Relaxed structures from a DFT study of a Si dangling bond (backed by three C) near the interface of SiO2 on the polar faces of 4H-SiC

They can include metastable forms and reference structures, such as a clean host or a free molecule. Learned potentials proposed many of the starting structures, and made any amorphous part.

A periodic cell (C91H7O63Si120, charge -1), relaxed in r2SCAN:
281
Lattice="11.0972 0 0 -0.4268 11.089 0 -0.8096 0.6209 25.9901" pbc="T T T"
C 4.066 4.63 0.498
C 4.937 1.63 0.642
C 3.175 7.62 0.619
C 7.966 1.036 0.728
C 0.978 5.296 0.721
C 6.163 6.857 0.692
C 8.28 9.023 0.691
C 10.856 0.107 0.753
C 1.892 2.377 0.752
C 10.02 3.046 0.775
C 7.039 3.884 0.769
C 9.189 6.061 0.807
C 0.189 8.284 0.793
C 5.309 9.811 0.774
C 2.323 10.555 0.75
Si 3.631 2.893 1.233
Si 2.76 5.848 1.169
Si 6.603 2.17 1.345
Si 5.744 5.124 1.291
Si 7.86 7.316 1.346
Si 4.883 8.08 1.329
Si 1.901 8.813 1.339
Si 7.039 10.316 1.267
Si 1.465 0.656 1.374
Si 0.612 3.574 1.379
Si 8.744 4.312 1.386
Si -0.219 6.58 1.43
Si 9.989 9.494 1.371
Si 4.04 11.037 1.358
Si 9.639 1.36 1.489
C 2.759 5.838 3.119
C 6.602 2.146 3.229
C 3.628 2.893 3.156
C 5.736 5.106 3.188
C 7.884 7.314 3.225
C 4.886 8.067 3.209
C 1.913 8.8 3.224
C 10.007 9.516 3.249
C 7.041 10.307 3.183
C 4.042 11.031 3.234
C 1.476 0.662 3.251
C 9.609 1.383 3.32
C 0.626 3.603 3.254
C 8.743 4.351 3.255
C -0.213 6.566 3.28
Si 5.318 3.382 3.843
Si 2.349 4.12 3.82
Si 4.457 6.335 3.823
Si 6.601 8.566 3.835
Si 6.179 0.424 3.86
Si 3.192 1.173 3.856
Si 0.218 1.889 3.916
Si 8.307 2.628 3.89
Si 10.453 4.839 3.891
Si 7.447 5.59 3.854
Si 1.505 7.067 3.851
Si 9.59 7.799 3.887
Si 3.614 9.301 3.864
Si 0.627 10.021 3.878
Si 8.734 10.746 3.895
C 6.18 0.413 5.75
C 5.322 3.377 5.74
C 2.352 4.12 5.727
C 7.452 5.592 5.742
C 4.464 6.338 5.722
C 1.504 7.068 5.741
C 6.603 8.561 5.729
C 3.193 1.168 5.754
C 0.21 1.889 5.785
C 8.307 2.629 5.767
C 10.453 4.845 5.764
C 9.595 7.803 5.764
C 3.618 9.299 5.754
C 0.631 10.024 5.767
C 8.733 10.752 5.77
Si 1.49 0.662 6.407
Si 9.589 1.391 6.39
Si 6.596 2.135 6.383
Si 3.621 2.889 6.391
Si 0.649 3.62 6.38
Si 8.739 4.359 6.381
Si 5.74 5.107 6.368
Si 2.773 5.839 6.388
Si -0.205 6.574 6.379
Si 7.878 7.323 6.371
Si 4.898 8.062 6.372
Si 1.917 8.792 6.395
Si 10.019 9.528 6.399
Si 7.026 10.274 6.398
Si 4.046 11.021 6.394
C 0.654 3.618 8.247
C 5.74 5.11 8.245
C -0.198 6.58 8.248
C 7.879 7.33 8.243
C 1.489 0.664 8.29
C 9.588 1.389 8.258
C 6.593 2.128 8.261
C 3.623 2.883 8.283
C 8.745 4.359 8.252
C 2.771 5.838 8.276
C 4.905 8.062 8.256
C 1.919 8.793 8.277
C 10.02 9.535 8.274
C 7.027 10.278 8.286
C 4.045 11.018 8.285
Si 7.884 0.917 8.922
Si 4.892 1.651 8.945
Si 1.92 2.396 8.93
Si 10.05 3.106 8.858
Si 7.007 3.86 8.85
Si 4.044 4.608 8.936
Si 1.063 5.334 8.916
Si 9.183 6.116 8.858
Si 6.18 6.83 8.9
Si 3.207 7.564 8.921
Si 0.206 8.302 8.911
Si 8.31 9.043 8.914
Si 5.32 9.781 8.925
Si 2.342 10.517 8.933
Si -0.653 11.261 8.917
C 10.058 3.092 10.717
C 7.004 3.854 10.699
C 9.206 6.127 10.701
C 7.888 0.924 10.831
C 1.918 2.398 10.834
C 4.042 4.619 10.827
C 1.06 5.298 10.796
C 6.191 6.83 10.797
C 3.238 7.578 10.802
C 0.188 8.319 10.782
C 8.307 9.046 10.809
C 5.324 9.788 10.826
C 2.336 10.509 10.808
C -0.659 11.273 10.808
C 4.891 1.652 10.868
Si 8.757 4.371 11.123
Si 1.49 0.659 11.418
Si 5.772 5.093 11.397
Si 7.915 7.29 11.408
Si 10.025 9.541 11.412
Si 7.031 10.279 11.447
Si 9.597 1.426 11.459
Si 6.614 2.17 11.456
Si 3.61 2.913 11.498
Si 0.614 3.613 11.456
Si 2.717 5.898 11.493
Si -0.138 6.583 11.471
Si 4.919 8.061 11.464
Si 1.895 8.729 11.461
Si 4.023 10.995 11.476
C 8.755 4.334 12.849
C 1.482 0.675 13.281
C 5.837 5.077 13.283
Si 1.482 7.049 13.348
C 7.915 7.27 13.316
C 10.029 9.55 13.292
C 7.033 10.282 13.337
C 9.592 1.45 13.438
C 6.624 2.183 13.395
C 0.577 3.622 13.415
C 2.869 5.803 13.412
C -0.304 6.505 13.415
C 4.93 8.063 13.412
C 1.913 8.858 13.353
C 4.037 10.99 13.397
C 3.593 2.908 13.466
Si 7.651 5.43 13.818
Si 8.359 2.871 13.894
Si 10.201 4.776 13.896
Si 4.592 6.301 13.939
Si 9.607 7.809 13.905
Si 0.628 10.049 13.918
Si 8.74 10.778 13.942
Si 6.177 0.434 13.958
Si 3.172 1.142 13.965
Si 0.234 1.877 13.997
Si 5.345 3.419 13.977
Si 6.669 8.529 13.973
Si 3.58 9.244 14.046
Si 2.265 4.179 14.055
C 8.713 4.365 15.177
O 9.532 7.978 15.537
O 6.052 0.444 15.578
O 2.958 1.026 15.603
O 5.462 3.649 15.621
O 4.885 6.234 15.571
O 6.976 8.588 15.616
O 0.653 10.219 15.571
O 8.724 10.546 15.584
O 0.426 1.667 15.669
O 1.972 4.416 15.678
O 3.379 9.04 15.682
Si 1.53 0.556 16.231
Si 8.467 9.039 16.155
H 8.68 4.396 16.263
Si 5.189 4.964 16.53
O 2.318 6.81 16.846
Si 2.359 5.196 17.042
Si 6.181 0.736 17.14
H 10.369 1.737 17.074
Si 3.029 8.265 17.065
O 7.407 1.768 17.343
O 3.857 4.721 17.421
O 4.846 1.453 17.738
O 6.281 5.274 17.681
O 8.702 8.994 17.734
O 4.453 8.116 17.826
O 5.995 10.377 17.85
O 1.22 11.511 17.839
O 9.989 1.536 17.944
O 2.042 9.086 18.064
O 1.491 4.699 18.325
Si 8.58 2.15 18.385
O 8.7 3.772 18.541
Si 5.506 9.037 18.627
O 8.903 6.494 18.713
Si 8.337 8 18.948
Si 1.443 10.314 18.934
O 6.722 8.056 19.047
Si 4.51 2.224 19.123
O 2.954 2.65 19.216
Si 5.858 5.037 19.264
O 5.452 3.482 19.409
Si 8.668 5.084 19.493
Si 1.867 3.768 19.613
O 0.02 10.006 19.633
H 4.815 5.934 19.747
O 8.147 1.443 19.779
O 4.804 9.551 19.979
O 0.508 3.059 20.149
O 7.198 5.218 20.161
O 2.457 10.648 20.181
O 4.891 1.174 20.285
O 8.989 8.598 20.292
O 9.772 4.897 20.655
Si 4.014 10.765 20.667
Si 10.059 9.689 20.812
O 2.438 4.669 20.867
Si 8.664 1.175 21.277
Si -0.526 3.628 21.273
O 9.245 10.993 21.323
O 9.528 2.485 21.709
O 1.055 6.709 21.747
O -0.247 9.023 22.062
O 7.343 0.948 22.21
Si 1.655 5.257 22.166
O 4.508 10.68 22.213
O 0.411 4.227 22.478
Si 0.192 7.643 22.751
Si 5.616 11.524 23.059
O 9.969 6.794 23.198
O 2.533 5.513 23.503
O 5.221 1.567 23.837
O 1.143 7.925 24.037
O 8.843 4.455 24.091
O 4.105 3.697 24.216
O 9.772 2.028 24.307
O 5.082 5.986 24.303
O 3.939 8.177 24.261
O 6.681 8.24 24.273
O 2.395 10.115 24.328
O 8.71 10.375 24.324
O 6.16 10.642 24.286
O 0.004 11.23 24.326
O 2.622 1.581 24.362
Si 9.598 5.873 24.468
Si 3.68 5.174 24.604
Si 4.074 2.203 24.752
Si 5.325 7.508 24.817
Si 2.446 8.559 24.762
Si 7.317 9.668 24.829
Si 1.503 11.315 24.901
Si 9.637 11.622 24.881
Si 8.807 3.118 25.04
O 7.454 2.136 25.317
O -0.084 5.665 25.278
O 8.553 6.757 25.346
H 1.002 3.01 25.647
H 6.261 4.493 25.665
H -0.64 8.857 25.688
H 4.468 10.443 25.672

A periodic cell (C91H7O63Si120, net moment 1 μB), relaxed in r2SCAN:
281
Lattice="11.0972 0 0 -0.4268 11.089 0 -0.8096 0.6209 25.9901" pbc="T T T"
C 4.062 4.633 0.499
C 4.934 1.633 0.643
C 3.172 7.624 0.621
C 7.963 1.039 0.731
C 0.974 5.299 0.722
C 6.159 6.861 0.694
C 8.277 9.026 0.694
C 10.853 0.11 0.756
C 1.888 2.38 0.754
C 10.016 3.049 0.779
C 7.035 3.888 0.772
C 9.186 6.065 0.809
C 0.185 8.287 0.797
C 5.306 9.814 0.777
C 2.319 10.558 0.753
Si 3.628 2.897 1.229
Si 2.756 5.852 1.165
Si 6.598 2.173 1.342
Si 5.74 5.128 1.288
Si 7.856 7.32 1.346
Si 4.879 8.083 1.327
Si 1.898 8.816 1.337
Si 7.035 10.319 1.266
Si 1.461 0.659 1.373
Si 0.608 3.577 1.378
Si 8.74 4.315 1.385
Si -0.223 6.583 1.43
Si 9.985 9.498 1.37
Si 4.036 11.041 1.357
Si 9.635 1.363 1.489
C 2.754 5.842 3.121
C 6.598 2.149 3.23
C 3.623 2.897 3.158
C 5.732 5.11 3.19
C 7.879 7.318 3.229
C 4.881 8.07 3.212
C 1.908 8.803 3.227
C 7.038 10.31 3.187
C 4.038 11.034 3.236
C 1.471 0.667 3.255
C 9.605 1.386 3.325
C 0.622 3.608 3.257
C 8.739 4.355 3.258
C -0.218 6.57 3.284
C 10.003 9.519 3.253
Si 5.313 3.385 3.838
Si 2.344 4.124 3.817
Si 4.452 6.339 3.82
Si 1.5 7.07 3.848
Si 6.595 8.569 3.833
Si 6.175 0.427 3.857
Si 3.188 1.177 3.852
Si 0.214 1.894 3.916
Si 8.302 2.631 3.886
Si 10.449 4.843 3.888
Si 7.442 5.593 3.85
Si 9.585 7.803 3.885
Si 3.61 9.305 3.861
Si 0.622 10.024 3.876
Si 8.73 10.749 3.894
C 5.318 3.38 5.74
C 2.348 4.125 5.731
C 7.447 5.595 5.743
C 4.459 6.342 5.726
C 1.498 7.072 5.745
C 6.595 8.564 5.734
C 6.175 0.416 5.751
C 3.189 1.172 5.756
C 0.206 1.897 5.792
C 8.302 2.631 5.768
C 10.448 4.849 5.768
C 9.59 7.806 5.769
C 3.612 9.302 5.757
C 0.626 10.028 5.772
C 8.73 10.754 5.777
Si 1.486 0.668 6.402
Si 9.584 1.395 6.386
Si 6.591 2.137 6.377
Si 3.618 2.892 6.384
Si 0.645 3.628 6.381
Si 8.733 4.361 6.373
Si 5.735 5.11 6.36
Si 2.767 5.843 6.382
Si -0.211 6.578 6.373
Si 7.87 7.326 6.364
Si 4.89 8.066 6.371
Si 1.912 8.797 6.389
Si 10.016 9.531 6.4
Si 7.021 10.277 6.395
Si 4.042 11.025 6.388
C 5.734 5.113 8.245
C 7.87 7.333 8.242
C 1.485 0.671 8.293
C 9.583 1.393 8.26
C 6.588 2.129 8.26
C 3.619 2.887 8.284
C 0.65 3.63 8.261
C 8.738 4.36 8.252
C 2.765 5.843 8.282
C -0.206 6.583 8.251
C 4.893 8.065 8.267
C 1.912 8.798 8.282
C 10.018 9.536 8.286
C 7.021 10.281 8.288
C 4.041 11.022 8.286
Si 7 3.86 8.842
Si 9.171 6.116 8.837
Si 7.88 0.92 8.919
Si 4.889 1.654 8.939
Si 1.916 2.402 8.927
Si 10.045 3.109 8.855
Si 4.042 4.609 8.918
Si 1.059 5.349 8.917
Si 6.171 6.833 8.894
Si 3.195 7.567 8.921
Si 0.204 8.302 8.91
Si 8.303 9.047 8.909
Si 5.315 9.786 8.924
Si 2.337 10.524 8.919
Si -0.658 11.267 8.913
C 10.057 3.098 10.717
C 6.994 3.852 10.695
C 9.173 6.123 10.689
C 7.884 0.926 10.832
C 1.914 2.411 10.834
C 4.048 4.609 10.824
C 1.059 5.345 10.831
C 6.174 6.833 10.793
C 3.2 7.57 10.828
C 0.201 8.297 10.805
C 8.303 9.048 10.806
C 5.316 9.787 10.828
C 2.333 10.526 10.808
C -0.662 11.276 10.807
C 4.888 1.654 10.868
Si 8.741 4.358 11.117
Si 1.479 0.676 11.418
Si 5.779 5.095 11.398
Si -0.243 6.565 11.424
Si 7.891 7.302 11.403
Si 1.904 8.798 11.433
Si 10.02 9.545 11.411
Si 7.026 10.283 11.448
Si 9.593 1.428 11.461
Si 6.611 2.169 11.459
Si 3.609 2.902 11.503
Si 0.61 3.623 11.463
Si 2.774 5.844 11.461
Si 4.908 8.065 11.47
Si 4.028 11.002 11.481
C 8.749 4.343 12.842
C 1.481 0.678 13.276
C 5.825 5.083 13.281
C -0.271 6.536 13.346
C 7.91 7.274 13.303
C 1.89 8.803 13.314
C 10.023 9.56 13.284
C 7.026 10.284 13.338
C 9.589 1.455 13.441
C 6.623 2.184 13.397
C 0.571 3.626 13.415
C 2.806 5.848 13.363
C 4.925 8.063 13.412
C 4.026 10.989 13.401
C 3.59 2.919 13.464
Si 7.644 5.44 13.816
Si 8.361 2.881 13.897
Si 10.203 4.79 13.876
Si 4.568 6.305 13.928
Si 1.456 7.067 13.918
Si 9.604 7.82 13.879
Si 0.623 10.048 13.904
Si 8.733 10.782 13.945
Si 6.173 0.434 13.969
Si 3.168 1.149 13.971
Si 0.23 1.876 14.002
Si 5.348 3.419 13.979
Si 2.256 4.188 14.043
Si 6.667 8.532 13.976
Si 3.569 9.234 14.04
C 8.723 4.403 15.168
O 9.536 7.96 15.51
O 6.048 0.44 15.584
O 2.958 1.034 15.603
O 5.478 3.644 15.615
O 4.814 6.198 15.558
O 6.983 8.574 15.611
O 0.672 10.218 15.551
O 8.731 10.531 15.58
O 0.429 1.665 15.665
O 1.993 4.45 15.661
O 3.345 9.006 15.664
Si 1.532 0.554 16.235
Si 8.477 9.022 16.153
H 8.701 4.441 16.254
Si 5.176 4.947 16.534
O 2.349 6.791 16.945
Si 6.195 0.74 17.149
H 10.382 1.752 17.095
Si 2.366 5.173 17.07
Si 3.04 8.262 17.087
O 7.424 1.773 17.328
O 3.857 4.664 17.425
O 4.858 1.452 17.742
O 6.272 5.29 17.666
O 8.727 8.975 17.723
O 4.485 8.141 17.8
O 1.216 11.512 17.837
O 6.029 10.385 17.854
O 9.994 1.53 17.954
O 2.059 9.103 18.065
O 1.482 4.643 18.32
Si 8.585 2.153 18.387
O 8.705 3.776 18.522
Si 5.53 9.047 18.63
O 8.921 6.489 18.704
Si 8.356 7.993 18.949
Si 1.452 10.324 18.944
O 6.741 8.059 19.042
Si 4.527 2.221 19.134
O 2.968 2.632 19.239
Si 5.867 5.041 19.259
O 5.469 3.484 19.399
Si 8.682 5.081 19.487
Si 1.867 3.739 19.629
O 0.031 10.012 19.639
H 4.82 5.935 19.74
O 8.141 1.451 19.779
O 4.812 9.552 19.973
O 7.21 5.224 20.147
O 0.513 3.028 20.169
O 2.471 10.662 20.179
O 4.922 1.17 20.289
O 9.008 8.594 20.288
O 9.784 4.883 20.645
Si 4.029 10.766 20.67
Si 10.067 9.693 20.816
O 2.43 4.667 20.864
Si 8.659 1.174 21.279
Si -0.524 3.616 21.283
O 9.241 10.992 21.315
O 9.521 2.482 21.718
O 1.051 6.709 21.748
O -0.243 9.029 22.068
O 7.341 0.943 22.212
Si 1.651 5.257 22.166
O 4.512 10.672 22.216
O 0.409 4.226 22.483
Si 0.192 7.644 22.753
Si 5.615 11.523 23.064
O 9.967 6.798 23.2
O 2.533 5.515 23.5
O 5.216 1.567 23.835
O 1.142 7.925 24.041
O 8.837 4.461 24.095
O 4.106 3.7 24.219
O 9.769 2.033 24.311
O 5.082 5.989 24.307
O 3.937 8.181 24.264
O 6.68 8.243 24.275
O 2.393 10.119 24.331
O 8.708 10.377 24.327
O 6.157 10.647 24.296
O 0.001 11.233 24.329
O 2.617 1.586 24.365
Si 9.594 5.878 24.468
Si 3.678 5.178 24.601
Si 4.072 2.205 24.75
Si 5.323 7.512 24.816
Si 2.443 8.562 24.761
Si 7.316 9.67 24.83
Si 1.5 11.319 24.9
Si 9.634 11.626 24.882
Si 8.802 3.122 25.041
O 7.449 2.139 25.321
O -0.089 5.665 25.281
O 8.552 6.765 25.351
H 0.997 3.013 25.649
H 6.257 4.496 25.667
H -0.643 8.861 25.692
H 4.465 10.447 25.675

A periodic cell (C91H7O63Si120, charge +1), relaxed in r2SCAN:
281
Lattice="11.0972 0 0 -0.4268 11.089 0 -0.8096 0.6209 25.9901" pbc="T T T"
C 4.064 4.632 0.499
C 4.935 1.632 0.646
C 3.175 7.623 0.622
C 7.965 1.037 0.734
C 0.977 5.298 0.724
C 6.162 6.86 0.696
C 8.279 9.025 0.696
C 10.855 0.109 0.758
C 1.89 2.379 0.757
C 10.018 3.047 0.781
C 7.038 3.886 0.774
C 9.189 6.063 0.812
C 0.188 8.286 0.8
C 5.309 9.813 0.78
C 2.322 10.557 0.755
Si 3.63 2.896 1.228
Si 2.759 5.85 1.163
Si 6.6 2.172 1.342
Si 5.743 5.127 1.286
Si 7.858 7.318 1.345
Si 4.882 8.082 1.326
Si 1.901 8.815 1.336
Si 7.038 10.318 1.265
Si 1.464 0.658 1.373
Si 0.61 3.576 1.377
Si 8.743 4.314 1.385
Si -0.22 6.582 1.43
Si 9.987 9.496 1.369
Si 4.038 11.04 1.357
Si 9.638 1.361 1.489
C 2.758 5.841 3.124
C 6.602 2.148 3.234
C 3.627 2.896 3.162
C 5.736 5.109 3.193
C 7.883 7.316 3.232
C 4.885 8.069 3.215
C 1.912 8.802 3.23
C 7.041 10.309 3.191
C 4.042 11.033 3.24
C 1.475 0.666 3.258
C 9.609 1.385 3.329
C 0.626 3.606 3.261
C 8.743 4.353 3.262
C -0.214 6.569 3.288
C 10.007 9.518 3.256
Si 5.317 3.384 3.837
Si 2.348 4.123 3.815
Si 7.446 5.592 3.849
Si 4.456 6.338 3.817
Si 1.505 7.069 3.845
Si 6.6 8.568 3.832
Si 6.178 0.426 3.856
Si 3.192 1.176 3.85
Si 0.218 1.893 3.915
Si 8.306 2.63 3.886
Si 10.453 4.841 3.887
Si 9.589 7.802 3.883
Si 3.614 9.304 3.859
Si 0.626 10.024 3.874
Si 8.734 10.748 3.893
C 5.323 3.379 5.745
C 2.352 4.124 5.735
C 7.452 5.594 5.748
C 4.464 6.341 5.73
C 1.503 7.071 5.75
C 6.601 8.563 5.739
C 6.18 0.416 5.756
C 3.193 1.171 5.76
C 0.21 1.895 5.796
C 8.307 2.631 5.773
C 10.453 4.848 5.772
C 9.595 7.806 5.773
C 3.617 9.302 5.761
C 0.631 10.028 5.776
C 8.734 10.753 5.78
Si 1.491 0.667 6.4
Si 9.589 1.394 6.384
Si 6.596 2.137 6.375
Si 3.623 2.891 6.381
Si 0.65 3.627 6.378
Si 8.738 4.361 6.372
Si 5.74 5.109 6.358
Si 2.773 5.842 6.376
Si -0.207 6.577 6.368
Si 7.876 7.325 6.363
Si 4.896 8.065 6.367
Si 1.917 8.797 6.384
Si 10.02 9.53 6.396
Si 7.026 10.277 6.393
Si 4.046 11.025 6.386
C 7.877 7.332 8.249
C 1.49 0.67 8.299
C 9.588 1.392 8.264
C 6.594 2.13 8.265
C 3.625 2.886 8.289
C 0.655 3.628 8.265
C 8.744 4.361 8.26
C 5.74 5.113 8.251
C 2.772 5.842 8.287
C -0.2 6.583 8.256
C 4.9 8.065 8.271
C 1.918 8.797 8.286
C 10.023 9.536 8.29
C 7.027 10.281 8.292
C 4.045 11.022 8.292
Si 7.007 3.86 8.844
Si 9.177 6.115 8.836
Si 7.885 0.92 8.918
Si 4.896 1.654 8.938
Si 1.922 2.401 8.925
Si 10.05 3.107 8.854
Si 4.049 4.608 8.913
Si 1.064 5.346 8.906
Si 6.178 6.832 8.893
Si 3.204 7.568 8.909
Si 0.208 8.303 8.901
Si 8.308 9.048 8.908
Si 5.322 9.787 8.921
Si 2.343 10.524 8.914
Si -0.654 11.268 8.912
C 10.062 3.096 10.721
C 7.002 3.853 10.702
C 9.181 6.122 10.704
C 7.888 0.928 10.836
C 1.921 2.408 10.838
C 4.058 4.606 10.835
C 1.066 5.343 10.835
C 6.183 6.833 10.799
C 3.208 7.57 10.831
C 0.207 8.297 10.81
C 8.309 9.048 10.811
C 5.323 9.79 10.83
C 2.339 10.525 10.819
C -0.657 11.275 10.811
C 4.893 1.655 10.873
Si 8.748 4.352 11.123
Si 1.479 0.677 11.42
Si 5.793 5.095 11.402
Si 2.789 5.838 11.424
Si -0.238 6.564 11.394
Si 7.897 7.307 11.408
Si 1.912 8.802 11.404
Si 10.019 9.549 11.412
Si 7.033 10.286 11.45
Si 9.595 1.426 11.463
Si 6.617 2.17 11.463
Si 3.614 2.896 11.507
Si 0.613 3.612 11.461
Si 4.923 8.07 11.466
Si 4.039 11.006 11.482
C 8.761 4.345 12.851
C 1.487 0.671 13.279
C 5.835 5.084 13.285
C 7.927 7.273 13.31
C 1.896 8.791 13.345
C 10.026 9.56 13.288
C 7.032 10.287 13.341
C 9.592 1.454 13.446
C 6.626 2.19 13.406
C 0.575 3.616 13.413
C 2.816 5.847 13.387
C -0.245 6.535 13.405
C 4.938 8.07 13.409
C 4.03 10.992 13.399
C 3.592 2.92 13.472
Si 1.484 7.053 13.67
Si 7.656 5.44 13.827
Si 8.364 2.878 13.905
Si 10.21 4.763 13.896
Si 4.605 6.321 13.935
Si 9.604 7.837 13.901
Si 0.611 10.057 13.914
Si 6.179 0.438 13.976
Si 3.171 1.147 13.981
Si 0.232 1.866 14.009
Si 5.35 3.424 13.995
Si 6.681 8.538 13.981
Si 3.602 9.247 14.048
Si 8.733 10.785 13.956
Si 2.25 4.162 14.051
C 8.731 4.399 15.181
O 9.544 7.969 15.528
O 6.039 0.443 15.584
O 2.956 1.031 15.61
O 5.457 3.666 15.628
O 4.845 6.229 15.555
O 6.988 8.572 15.613
O 0.677 10.212 15.555
O 8.734 10.53 15.588
O 0.431 1.659 15.667
O 1.966 4.447 15.654
O 3.354 9.049 15.663
Si 1.532 0.551 16.249
Si 8.474 9.026 16.174
H 8.712 4.436 16.267
Si 5.175 4.978 16.546
O 2.285 6.832 16.753
Si 2.336 5.217 17.041
H 10.368 1.764 17.111
Si 3.016 8.278 17.067
Si 6.18 0.728 17.156
O 7.41 1.758 17.335
O 3.832 4.752 17.412
O 4.84 1.437 17.74
O 6.265 5.302 17.681
O 8.709 8.971 17.742
O 4.442 8.112 17.801
O 5.999 10.357 17.829
O 1.21 11.496 17.845
O 9.977 1.523 17.961
O 2.022 9.081 18.056
O 1.466 4.727 18.311
Si 8.568 2.147 18.399
O 8.688 3.771 18.525
Si 5.496 9.031 18.626
O 8.892 6.483 18.709
O 6.708 8.046 19.036
Si 8.326 7.984 18.966
Si 1.422 10.301 18.955
Si 4.491 2.225 19.12
O 2.939 2.674 19.168
Si 5.853 5.037 19.275
O 5.445 3.48 19.372
Si 8.664 5.074 19.498
Si 1.853 3.782 19.605
O -0.005 9.985 19.626
O 8.122 1.445 19.786
H 4.804 5.929 19.756
O 4.777 9.56 19.955
O 0.5 3.065 20.131
O 7.193 5.208 20.163
O 2.437 10.633 20.191
O 4.848 1.183 20.292
O 8.97 8.586 20.305
O 9.769 4.888 20.653
Si 3.997 10.766 20.675
O 2.433 4.681 20.848
Si 10.043 9.68 20.823
Si 8.653 1.172 21.284
Si -0.526 3.622 21.274
O 9.23 10.987 21.316
O 9.531 2.476 21.704
O 1.052 6.71 21.745
O -0.252 9.022 22.066
O 7.335 0.949 22.216
Si 1.655 5.26 22.161
O 4.512 10.669 22.208
O 0.418 4.221 22.469
Si 0.192 7.641 22.755
Si 5.612 11.518 23.066
O 9.97 6.792 23.201
O 2.539 5.511 23.493
O 5.21 1.557 23.839
O 1.145 7.926 24.04
O 8.839 4.458 24.097
O 4.111 3.698 24.221
O 9.769 2.029 24.309
O 5.085 5.986 24.309
O 3.941 8.179 24.265
O 6.686 8.237 24.278
O 2.398 10.12 24.333
O 8.708 10.376 24.328
O 6.156 10.638 24.294
O 0.002 11.228 24.331
O 2.614 1.589 24.37
Si 9.596 5.875 24.471
Si 3.682 5.175 24.599
Si 4.07 2.204 24.752
Si 5.326 7.509 24.816
Si 2.447 8.562 24.76
Si 7.318 9.666 24.83
Si 1.501 11.318 24.901
Si 9.635 11.623 24.881
Si 8.803 3.119 25.041
O 7.451 2.135 25.324
O -0.085 5.662 25.284
O 8.558 6.763 25.355
H 0.999 3.011 25.652
H 6.261 4.495 25.669
H -0.64 8.859 25.694
H 4.467 10.446 25.678
